Relaxed crystal structures

PaOS (P4/nmm), relaxed in r2SCAN:
{"group": "P4/nmm", "origin": 2, "cell": {"a": 3.815, "c": 6.81}, "sites": [["Pa", "2c", 0.25, 0.25, 0.2046], ["S", "2c", 0.25, 0.25, 0.6384], ["O", "2a", 0.75, 0.25, 0]]}

EuS2 (I4/mcm), relaxed in r2SCAN:
{"group": "I4/mcm", "cell": {"a": 6.033, "c": 7.408}, "sites": [["Eu", "4a", 0, 0, 0.25], ["S", "8h", 0.1253, 0.6253, 0]]}

RbEuS2 (R-3m), relaxed in r2SCAN:
{"group": "R-3m", "cell": {"a": 4.213, "c": 22.683}, "sites": [["Rb", "3a", 0, 0, 0], ["Eu", "3b", 0, 0, 0.5], ["S", "6c", 0, 0, 0.231]]}

Ba2PaS6 (I-4m2), relaxed in r2SCAN:
{"group": "I-4m2", "cell": {"a": 5.434, "c": 15.914}, "sites": [["Pa", "2a", 0, 0, 0], ["Ba", "4e", 0, 0, 0.3562], ["S", "4f", 0, 0.5, 0.0269], ["S", "8i", 0.2093, 0, 0.1586]]}

BaEuS6 (P-4), relaxed in r2SCAN:
{"group": "P-4", "cell": {"a": 6.808, "c": 4.034}, "sites": [["Ba", "1a", 0, 0, 0], ["Eu", "1c", 0.5, 0.5, 0], ["S", "2g", 0, 0.5, 0.192], ["S", "4h", 0.194, 0.6715, 0.4684]]}

PaP2S6 (R-3), relaxed in r2SCAN:
{"group": "R-3", "cell": {"a": 6.229, "c": 19.417}, "sites": [["Pa", "3a", 0, 0, 0], ["P", "6c", 0, 0, 0.4413], ["S", "18f", 0.3573, 0.3623, 0.0841]]}

KEuS2 (R-3m), relaxed in r2SCAN:
{"group": "R-3m", "cell": {"a": 4.184, "c": 21.674}, "sites": [["K", "3a", 0, 0, 0], ["Eu", "3b", 0, 0, 0.5], ["S", "6c", 0, 0, 0.2346]]}

Ba2EuS6 (C2), relaxed in r2SCAN:
{"group": "C2", "cell": {"a": 10.308, "b": 6.059, "c": 7.473, "beta": 89.3}, "sites": [["Eu", "2a", 0, 0, 0], ["Ba", "4c", 0.6813, -0.0243, 0.3371], ["S", "4c", 0.0732, -0.0364, 0.3993], ["S", "4c", 0.3947, 0.8694, 0.2312], ["S", "4c", 0.3068, 0.1214, 0.0779]]}

Ba2EuS7 (C2), relaxed in r2SCAN:
{"group": "C2", "cell": {"a": 9.777, "b": 6.068, "c": 8.913, "beta": 98.83}, "sites": [["Eu", "2a", 0, 0, 0], ["Ba", "4c", 0.7381, 0.9897, 0.2973], ["S", "4c", 0.0977, 0.963, 0.3497], ["S", "2b", 0, 0.7692, 0.5], ["S", "4c", 0.4278, 0.869, 0.1927], ["S", "4c", 0.3128, 0.12, 0.0668]]}
